Relaxed surfaces of La3B2Co4Si2Br (Amm2)

Miller indices refer to the conventional cell with roughly a = 3.7 Å, b = 3.7 Å, c = 30.7 Å. A slab's termination, or an adsorbate's site, needn't be the most stable one. Unless it was free, the lattice is the bulk crystal's, which may come from another functional.

A (001) slab (4 B, 2 Br, 8 Co, 6 La and 4 Si atoms), relaxed in r2SCAN with the first 14 atoms held:
24
Lattice="5.2636 0 0 -0.0064 5.2636 0 0 0 31.0097" pbc="T T F"
Co 0 0 13.172
Co 2.632 0 13.16
Co -0.003 2.632 13.16
Co 2.629 2.632 13.172
B 3.946 1.316 13.899
B 1.311 3.948 13.899
La 1.314 1.316 15.649
La 3.943 3.948 15.649
B 3.946 1.316 17.397
B 1.311 3.948 17.397
Co 0 0 18.125
Co 2.632 0 18.129
Co -0.003 2.632 18.129
Co 2.629 2.632 18.125
Br 1.315 1.316 8.309
La 3.946 1.316 10.445
La 1.311 3.948 10.445
Si 3.943 3.948 11.908
Si 1.314 1.316 11.964
Si 3.943 3.948 19.33
Si 1.314 1.316 19.386
La 3.946 1.316 20.848
La 1.311 3.948 20.848
Br 3.943 3.948 22.983

A (001) slab (2 B, 1 Br, 4 Co, 3 La and 2 Si atoms, net moment 0.1 μB), relaxed in r2SCAN with the first 5 atoms held:
12
Lattice="3.7242 0 0 0 3.7197 0 0 0 28.3547" pbc="T T F"
La 0 1.86 12.994
B 1.862 0 14.742
Co 0 0 15.47
Co 1.862 1.86 15.474
Si 0 1.86 16.706
La 1.862 0 7.882
Si 0 1.86 9.294
Co 0 0 10.528
Co 1.862 1.86 10.526
B 1.862 0 11.279
La 1.862 0 18.39
Br 0 1.86 20.301

A (113) slab (8 B, 4 Br, 16 Co, 12 La and 8 Si atoms, net moment 1 μB), relaxed in r2SCAN with the first 19 atoms held:
48
Lattice="5.2636 0 0 1.3207 15.8686 0 0 0 25.6157" pbc="T T F"
La 2.619 2.438 11.012
La 1.305 7.586 10.976
Si 3.936 8.996 11.338
Br 5.251 4.687 11.59
Co 2.622 15.323 11.604
Co 5.254 15.327 11.605
B 1.305 10.903 11.827
La 3.936 12.597 12.263
B 1.305 14.29 12.698
Co 2.619 9.86 12.918
Co 5.251 9.871 12.921
Si 2.616 0.324 13.186
La 3.933 6.932 13.525
La 5.248 1.783 13.561
Si 1.301 8.341 13.887
Br 2.616 4.033 14.139
Co 2.619 14.673 14.154
Co 5.251 14.668 14.153
B 3.933 10.248 14.376
Si 2.64 0.909 7.509
La 3.929 9.062 7.843
La 5.291 2.336 7.85
Co 2.678 11.273 7.915
Co 5.192 11.273 7.916
Br 2.427 4.573 8.669
Si 1.301 9.741 8.796
Co 1.4 0.098 9.149
Co 3.847 0.089 9.161
La 1.311 13.316 9.247
B 3.936 11.571 9.375
B 3.938 14.889 10.247
Co 2.623 10.537 10.414
Co 5.25 10.534 10.415
Si 5.256 0.987 10.614
La 1.299 11.977 14.469
B 3.928 13.617 15.198
Co 2.585 9.297 15.516
Co 5.272 9.293 15.508
Si 1.281 15.297 15.859
La 1.304 6.461 16.323
La 2.559 0.61 16.414
Si 3.927 7.827 16.517
B 1.295 10.37 16.601
Co 5.286 13.546 16.6
Co 2.564 13.553 16.601
Br 0.481 3.231 16.849
B 1.303 12.022 17.134
La 3.928 11.021 17.488

A (015) slab (8 B, 4 Br, 16 Co, 12 La and 8 Si atoms, net moment 1.8 μB), relaxed in r2SCAN with the first 18 atoms held:
48
Lattice="3.7242 0 0 0 17.9639 0 0 0 29.034" pbc="T T F"
B 1.862 9.093 12.241
Co 0 8.47 12.618
La 0 11.551 12.927
Co 0 14.633 13.237
Br 0 3.173 13.648
B 1.862 14.011 13.613
La 1.862 6.123 14.037
Co 1.862 9.428 14.212
Si 0 16.658 14.185
Si 0 8.375 14.849
Co 1.862 15.606 14.822
La 1.862 0.902 15.023
B 1.862 11.018 15.423
Co 0 10.395 15.8
La 0 13.476 16.11
Co 0 16.558 16.419
Br 0 5.099 16.831
B 1.862 15.936 16.795
Si 0 11.918 7.828
La 1.862 14.168 8.504
Co 1.862 11.457 8.86
B 1.862 6.761 9.23
Co 0 6.392 9.582
La 0 9.37 9.615
Co 0 12.63 10.162
Br 0 1.45 10.283
La 1.862 4.29 10.472
B 1.862 12.084 10.642
Si 0 14.762 10.959
Co 1.862 7.446 11.071
Co 1.862 13.722 11.653
La 1.862 16.989 11.714
Si 0 6.404 11.766
Si 0 0.655 17.296
La 1.862 8.007 17.313
Co 1.862 11.352 17.363
Si 0 10.333 18.01
Co 1.862 17.533 17.965
B 1.862 12.953 18.481
La 1.862 2.454 18.898
Co 0 12.365 18.918
La 0 15.492 19.438
Co 0 0.407 19.495
B 1.862 17.945 19.89
Br 0 7.583 20.271
Co 1.862 13.291 20.355
La 1.862 10.278 20.482
Si 0 12.572 21.26

A (117) slab (10 B, 5 Br, 20 Co, 15 La and 10 Si atoms, net moment 0.2 μB), relaxed in r2SCAN with the first 19 atoms held:
60
Lattice="5.2636 0 0 1.3271 17.9186 0 0 0 26.4678" pbc="T T F"
Si 1.308 6.614 11.323
La 3.946 16.985 11.402
B 1.311 12.656 11.876
B 3.94 8.302 12.335
Br 5.251 1.059 12.596
La 1.305 4.013 12.832
Si 3.943 14.34 12.885
Co 2.622 7.003 13.09
Co 5.254 6.992 13.084
La 1.308 9.803 13.234
Co 2.625 12.608 13.381
Co 5.257 12.603 13.378
Si 3.936 5.261 13.58
La 1.311 15.632 13.659
B 3.94 11.303 14.133
B 1.305 6.949 14.592
Br 3.943 17.624 14.853
La 3.933 2.66 15.09
Si 1.308 12.987 15.143
Br 0.396 4.539 7.887
La 1.251 7.554 7.93
Si 3.94 16.861 8.022
B 3.922 11.193 8.299
La 1.295 12.625 8.522
La 5.243 0.164 8.664
Co 2.636 9.92 8.74
Co 5.196 9.91 8.734
Si 3.901 8.121 9.043
Co 2.702 15.299 9
Co 5.179 15.301 9.001
B 3.939 13.922 9.696
B 1.286 9.706 10.148
Br 2.668 2.306 10.255
La 3.958 5.426 10.326
Si 1.31 15.73 10.647
Co 5.247 8.344 10.833
Co 2.603 8.357 10.847
La 3.932 11.208 11.07
Co 2.608 13.964 11.153
Co 5.275 13.961 11.151
Co 2.602 5.628 15.317
Co 5.273 5.632 15.317
La 3.941 8.395 15.405
Co 2.621 11.258 15.633
Co 5.267 11.252 15.627
Si 1.302 3.852 15.82
La 3.901 14.19 16.04
B 1.315 9.896 16.318
B 3.941 5.641 16.776
Si 3.952 11.542 17.413
Co 2.701 4.262 17.462
Co 5.187 4.277 17.466
La 1.34 1.384 17.747
Co 2.673 9.733 17.743
Co 5.22 9.73 17.741
La 1.312 7.012 17.918
Br 2.147 16.128 17.867
B 3.945 8.455 18.2
Si 3.961 2.61 18.298
La 1.323 11.95 18.539

A (104) slab (8 B, 4 Br, 16 Co, 12 La and 8 Si atoms, net moment 1.5 μB), relaxed in r2SCAN with the first 18 atoms held:
48
Lattice="3.7197 0 0 1.8598 17.0794 0 0 0 28.9346" pbc="T T F"
La 3.72 3.493 12.212
Co 1.86 12.005 12.199
Br 3.72 0.292 12.73
La 1.86 8.961 12.793
Co 1.86 5.909 13.383
La 3.72 14.469 13.393
B 3.72 6.574 13.706
Co 3.72 11.189 13.873
Si 1.86 12.302 14.412
Si 1.86 3.991 14.523
Co 3.72 5.108 15.064
B 3.72 9.722 15.231
La 3.72 1.869 15.564
Co 1.86 10.381 15.551
La 1.86 7.337 16.144
Br 1.86 15.747 16.082
Co 1.86 4.285 16.735
La 3.72 12.845 16.744
Si 1.86 7.946 7.715
B 3.72 13.105 8.622
La 3.72 5.78 8.655
Co 3.72 8.551 8.666
Br 3.72 1.108 8.963
Co 1.86 13.482 8.956
La 1.86 10.677 9.237
La 3.72 15.735 9.382
Co 1.86 7.599 10.123
B 3.72 8.199 10.525
Co 3.72 12.818 10.568
Si 1.86 5.582 11.137
Si 1.86 13.954 11.115
Co 3.72 6.689 11.729
B 3.72 11.34 11.894
B 3.72 4.965 17.049
Co 3.72 9.586 17.194
Si 1.86 2.33 17.829
Si 1.86 10.676 17.755
Co 3.72 3.495 18.379
B 3.72 8.099 18.47
Co 1.86 8.737 18.839
La 1.86 5.7 19.633
La 3.72 0.75 19.695
Br 1.86 13.872 19.772
Co 1.86 2.824 19.991
La 3.72 11.063 20.161
B 3.72 3.319 20.333
Co 3.72 8.013 20.38
Si 1.86 8.863 21.173

A (115) slab (10 B, 5 Br, 20 Co, 15 La and 10 Si atoms, net moment 0.2 μB), relaxed in r2SCAN with the first 19 atoms held:
60
Lattice="5.2636 0 0 -1.3079 16.7188 0 0 0 27.2324" pbc="T T F"
La 3.946 8.858 11.581
Br 2.629 5.899 11.746
B 1.317 16.257 11.886
Si 1.314 10.196 12.154
Si -0.006 1.343 12.659
B 3.946 12.005 12.929
La 2.625 2.728 13.252
Co 0 16.408 13.382
Co 2.632 16.412 13.384
La 1.314 13.614 13.617
Co -0.003 10.808 13.848
Co 2.629 10.819 13.853
La 1.311 7.822 14.001
Br -0.006 4.863 14.166
B 3.946 15.221 14.305
Si 3.943 9.16 14.574
Si 2.622 0.308 15.078
B 1.311 10.97 15.348
La -0.01 1.692 15.671
Si -0.002 2.158 6.838
La 2.636 3.599 7.221
Br -0.08 5.675 8.127
Co 1.217 1.4 8.509
Co 4.034 1.404 8.507
B 3.951 14.209 8.513
La 1.319 15.689 8.453
La 1.316 10.76 8.632
Co -0.039 13.014 9.141
Co 2.678 13.014 9.142
B -0.007 0.381 9.608
Si 3.951 11.258 9.74
Si 2.624 2.265 10.005
La -0.009 3.536 10.321
B 1.32 13.066 10.572
Co 1.334 0.708 10.992
Co 3.916 0.71 10.992
La 3.946 14.671 11.288
Co 0.009 11.844 11.448
Co 2.628 11.836 11.446
Co -0.021 15.408 15.8
Co 2.626 15.394 15.791
La 3.941 12.522 15.957
Co 0.021 9.772 16.256
Co 2.615 9.77 16.26
La 3.953 6.756 16.54
Br 2.74 3.844 16.718
B 1.297 14.188 16.686
Si 1.322 8.07 17.001
Si 3.908 15.997 17.53
B 3.957 9.992 17.701
Co 2.646 14.247 18.095
Co -0.054 14.265 18.094
La 2.553 0.147 18.495
Co 2.725 8.714 18.573
Co -0.044 8.75 18.575
La 1.31 11.574 18.64
B 3.937 13.054 18.689
La 1.406 5.859 19.322
Si 4.012 7.208 19.648
Br 1.266 2.765 19.881

A (106) slab (8 B, 4 Br, 16 Co, 12 La and 8 Si atoms, net moment 0.3 μB), relaxed in r2SCAN with the first 19 atoms held:
48
Lattice="3.7197 0 0 1.8598 19.0014 0 0 0 29.0462" pbc="T T F"
Si 1.86 8.867 12.189
B 3.72 6.184 12.54
La 1.86 3.675 13.019
Co 1.86 6.777 12.971
Co 1.86 0.567 13.062
B 3.72 1.165 13.496
Si 3.72 17.479 13.845
Br 1.86 11.964 14.44
Co 3.72 5.678 14.475
La 1.86 15.207 14.495
La 3.72 8.991 14.581
Co 1.86 18.484 14.575
Si 1.86 6.678 15.201
B 3.72 3.994 15.553
La 1.86 1.485 16.031
Co 1.86 4.587 15.984
Co 3.72 17.379 16.074
B 1.86 17.976 16.509
Si 3.72 15.289 16.857
Si 1.86 3.58 7.9
La 3.72 1.195 8.347
Br 1.86 17.193 8.27
Co 3.72 4.054 8.923
B 3.72 8.648 9.689
La 1.86 6.035 9.845
Co 1.86 9.089 10.018
Co 1.86 2.847 10.171
B 3.72 3.35 10.669
Si 1.86 0.693 10.821
La 3.72 11.141 11.214
Br 1.86 13.944 11.34
La 1.86 17.381 11.287
Co 3.72 7.878 11.469
Co 3.72 1.646 11.583
Co 3.72 3.557 17.484
La 3.72 6.825 17.578
Co 1.86 16.284 17.578
Br 1.86 9.719 17.723
La 1.86 13.084 17.838
Si 1.86 4.549 18.261
B 3.72 1.847 18.372
Co 1.86 2.363 18.889
Co 3.72 15.083 19.037
La 3.72 18.114 19.173
B 1.86 15.548 19.372
Co 3.72 1.107 20.114
La 3.72 3.786 20.659
Si 1.86 1.491 21.174

A (111) slab (8 B, 4 Br, 16 Co, 12 La and 8 Si atoms, net moment 0.2 μB), relaxed in r2SCAN with the first 20 atoms held:
48
Lattice="5.2636 0 0 -1.3143 15.4259 0 0 0 25.7063" pbc="T T F"
La 1.311 9.825 11.101
Si 3.943 11.275 11.225
B 1.311 13.236 11.393
La 3.943 14.979 11.542
B 2.625 1.295 11.691
Si -0.006 3.252 11.859
La 2.625 4.753 11.987
Br -0.006 7.067 12.185
Co -0.006 12.4 12.642
Co 2.625 12.388 12.641
Co 1.308 1.908 13.064
Co 3.94 1.913 13.065
La 3.94 9.6 13.723
Si 1.308 11.05 13.847
B 3.94 13.012 14.015
La 1.308 14.755 14.164
B -0.01 1.071 14.313
Si 2.622 3.028 14.481
La -0.01 4.528 14.609
Br 2.622 6.842 14.808
Co 1.226 2.195 7.819
Co 4.003 2.199 7.824
La 3.867 10.482 8.247
Si 1.264 11.656 8.49
La -0.031 4.44 8.715
La 1.306 15.227 8.766
Br 2.861 7.649 9.028
B -0.015 1.432 9.156
Si 2.609 3.334 9.205
B 3.931 13.654 9.175
Co 2.614 12.635 9.991
Co -0.01 12.653 10.007
Co 1.294 2.082 10.477
Co 3.944 2.091 10.475
Co 0.007 12.211 15.232
Co 2.627 12.2 15.234
Co 1.284 1.693 15.715
Co 3.937 1.674 15.699
B 2.61 0.698 16.547
Si 3.968 10.957 16.523
B 1.321 12.85 16.551
La 3.941 14.514 16.945
La 1.354 9.757 17.111
Si -0.06 2.756 17.172
La 2.539 4.004 17.467
Co 0.078 12.122 17.89
Co 2.572 12.114 17.887
Br 1.441 6.806 18.299

A (106) slab (8 B, 4 Br, 16 Co, 12 La and 8 Si atoms, net moment 1.1 μB), relaxed in r2SCAN with the first 19 atoms held:
48
Lattice="3.7197 0 0 1.8598 19.0014 0 0 0 29.0462" pbc="T T F"
Si 1.86 8.867 12.189
B 3.72 6.184 12.54
La 1.86 3.675 13.019
Co 1.86 6.777 12.971
Co 1.86 0.567 13.062
B 3.72 1.165 13.496
Si 3.72 17.479 13.845
Br 1.86 11.964 14.44
Co 3.72 5.678 14.475
La 1.86 15.207 14.495
La 3.72 8.991 14.581
Co 1.86 18.484 14.575
Si 1.86 6.678 15.201
B 3.72 3.994 15.553
La 1.86 1.485 16.031
Co 1.86 4.587 15.984
Co 3.72 17.379 16.074
B 1.86 17.976 16.509
Si 3.72 15.289 16.857
Si 1.86 3.715 7.886
La 3.72 1.416 8.385
Co 3.72 4.094 8.951
B 3.72 8.716 9.7
La 1.86 6.097 9.889
Co 1.86 9.143 10.03
Co 1.86 2.831 10.164
B 3.72 3.342 10.685
Si 1.86 0.645 10.782
La 3.72 11.171 11.332
Br 1.86 14.008 11.285
Co 3.72 7.886 11.467
La 1.86 17.399 11.464
Co 3.72 1.627 11.566
Co 3.72 3.498 17.461
Br 1.86 9.78 17.588
Co 1.86 16.307 17.58
La 3.72 6.847 17.714
La 1.86 13.192 18.073
Si 1.86 4.456 18.186
B 3.72 1.808 18.433
Co 1.86 2.352 18.922
Co 3.72 15.227 19.041
La 3.72 18.174 19.175
B 1.86 15.615 19.414
Co 3.72 1.262 20.251
La 3.72 4.233 20.685
Br 1.86 6.858 20.742
Si 1.86 1.871 21.231

A (106) slab (12 B, 6 Br, 24 Co, 18 La and 12 Si atoms, net moment 2.3 μB), relaxed in r2SCAN with the first 19 atoms held:
72
Lattice="3.7197 0 0 1.8598 19.0014 0 0 0 35.071" pbc="T T F"
Si 1.86 6.678 15.201
B 3.72 3.994 15.553
La 1.86 1.485 16.031
Co 1.86 4.587 15.984
Co 3.72 17.379 16.074
B 1.86 17.976 16.509
Si 3.72 15.289 16.857
Co 3.72 3.488 17.487
Br 1.86 9.775 17.453
La 1.86 13.017 17.508
La 3.72 6.801 17.593
Co 1.86 16.294 17.587
Si 1.86 4.488 18.214
B 3.72 1.804 18.565
Co 1.86 2.397 18.996
La 3.72 18.297 19.044
Co 3.72 15.189 19.086
B 1.86 15.787 19.521
Si 3.72 13.099 19.87
Si 1.86 3.772 7.928
La 3.72 1.469 8.385
Co 3.72 4.147 8.998
B 3.72 8.739 9.769
La 1.86 6.149 9.926
Co 1.86 2.863 10.194
Co 1.86 9.091 10.188
B 3.72 3.36 10.719
Si 1.86 0.66 10.751
La 3.72 11.09 11.084
Br 1.86 13.97 11.288
La 1.86 17.402 11.45
Co 3.72 1.628 11.568
Co 3.72 7.977 11.578
Si 1.86 8.947 12.384
B 3.72 6.228 12.565
Co 1.86 0.516 13.017
Co 1.86 6.793 12.985
La 1.86 3.696 13.068
B 3.72 1.109 13.481
Si 3.72 17.436 13.832
La 1.86 15.141 14.448
Co 3.72 5.695 14.484
Br 1.86 11.975 14.542
Co 1.86 18.443 14.556
La 3.72 9.105 14.691
Br 1.86 7.563 20.433
Co 3.72 1.356 20.504
La 1.86 10.736 20.519
Co 1.86 14.092 20.594
La 3.72 4.702 20.66
Si 1.86 2.359 21.242
B 1.86 18.641 21.488
Co 1.86 0.238 21.933
La 3.72 16.087 21.998
Co 3.72 12.987 22.098
B 1.86 13.58 22.52
Si 3.72 10.85 22.809
Co 1.86 18.138 23.405
Br 1.86 5.466 23.604
Co 1.86 11.888 23.56
La 3.72 2.503 23.736
Si 1.86 0.091 24.133
La 1.86 8.899 24.327
B 1.86 16.457 24.388
Co 3.72 16.991 24.871
Co 3.72 10.907 25.018
La 3.72 13.816 25.188
B 1.86 11.321 25.436
Co 1.86 15.905 26.202
La 1.86 18.854 26.638
Br 1.86 2.505 26.689
Si 3.72 16.501 27.187

A (011) slab (6 B, 3 Br, 12 Co, 9 La and 6 Si atoms, net moment 0.6 μB), relaxed in r2SCAN with the first 12 atoms held:
36
Lattice="3.7242 0 0 0 15.4818 0 0 0 26.2582" pbc="T T F"
Br 0 8.44 11.513
La 1.862 5.804 11.832
B 1.862 2.405 12.243
Co 0 3.126 12.156
B 1.862 14.414 12.663
Co 0 13.692 12.751
La 1.862 10.969 13.08
Si 0 4.583 13.853
Co 1.862 3.362 14.001
La 0 0.891 14.3
Co 1.862 13.91 14.598
Si 0 12.688 14.745
Br 0 5.841 5.77
La 1.862 4.309 7.547
La 1.862 11.618 8.562
Co 0 2.508 8.696
B 1.862 1.887 8.752
B 1.862 14.101 9.127
Co 0 13.357 9.235
Si 0 4.2 10.138
Co 1.862 2.966 10.358
La 0 0.431 10.578
Co 1.862 13.4 10.958
Si 0 12.165 11.107
B 1.862 2.726 15.804
Co 0 3.429 15.818
La 1.862 5.962 16.135
B 1.862 14.917 16.235
Br 0 8.716 16.262
Co 0 14.224 16.389
La 1.862 11.801 17.102
Co 1.862 3.341 17.574
Si 0 4.398 17.962
Co 1.862 14.59 18.092
La 0 1.267 18.28
Si 0 13.615 18.672

A (102) slab (6 B, 3 Br, 12 Co, 9 La and 6 Si atoms, net moment 0.1 μB), relaxed in r2SCAN with the first 14 atoms held:
36
Lattice="3.7197 0 0 1.8598 15.8145 0 0 0 26.1202" pbc="T T F"
B 3.72 12.801 11.061
Br 3.72 6.454 11.439
B 1.86 0.386 11.885
Co 3.72 1.098 12.058
Si 1.86 10.449 12.407
La 1.86 3.758 12.702
Co 3.72 11.656 12.7
La 1.86 14.063 13.283
Co 1.86 0.655 13.866
La 3.72 8.596 13.874
Si 3.72 1.856 14.157
Co 1.86 11.206 14.507
B 3.72 11.924 14.681
Br 3.72 5.577 15.059
Br 3.72 6.192 7.585
B 1.86 1.177 8.366
La 1.86 3.909 8.355
Co 3.72 1.623 8.618
Si 1.86 11.406 8.656
Co 3.72 12.419 9.21
La 1.86 14.869 9.497
La 3.72 9.484 10.035
Co 1.86 1.51 10.299
Si 3.72 2.75 10.551
Co 1.86 12.092 10.893
B 3.72 15.322 15.441
Co 3.72 0.217 15.655
Si 1.86 9.542 16.03
Co 3.72 10.813 16.281
La 1.86 2.766 16.408
La 1.86 13.301 17.026
Co 3.72 15.734 17.317
Si 3.72 0.922 17.899
Co 1.86 10.639 17.992
B 3.72 11.306 18.171
La 3.72 8.746 18.413

A (013) slab (6 B, 3 Br, 12 Co, 9 La and 6 Si atoms, net moment 0.1 μB), relaxed in r2SCAN with the first 12 atoms held:
36
Lattice="3.7242 0 0 0 16.3511 0 0 0 25.1683" pbc="T T F"
Si 0 8.57 11.316
B 1.862 2.797 11.434
Co 0 2.113 11.682
Co 1.862 7.414 11.736
Br 0 13.068 11.662
La 0 5.075 12.585
La 1.862 10.573 12.568
La 1.862 15.886 12.618
Co 1.862 2.743 13.432
Co 0 8.037 13.488
B 1.862 7.354 13.736
Si 0 1.585 13.852
Si 0 6.955 7.741
B 1.862 1.369 8.007
Br 0 11.644 8.049
Co 0 0.886 8.317
Co 1.862 6.067 8.467
La 1.862 15.101 8.478
La 1.862 9.145 8.781
La 0 3.708 8.927
Co 1.862 1.441 9.974
Co 0 6.712 10.054
Si 0 0.258 10.435
B 1.862 6.051 10.361
B 1.862 4.085 14.833
Si 0 9.903 14.771
Co 0 3.417 15.135
Co 1.862 8.699 15.196
La 0 6.405 16.238
La 1.862 0.992 16.308
Br 0 14.397 16.578
Co 1.862 4.016 16.734
La 1.862 11.372 16.731
Co 0 9.191 16.867
B 1.862 8.718 17.163
Si 0 3.099 17.442
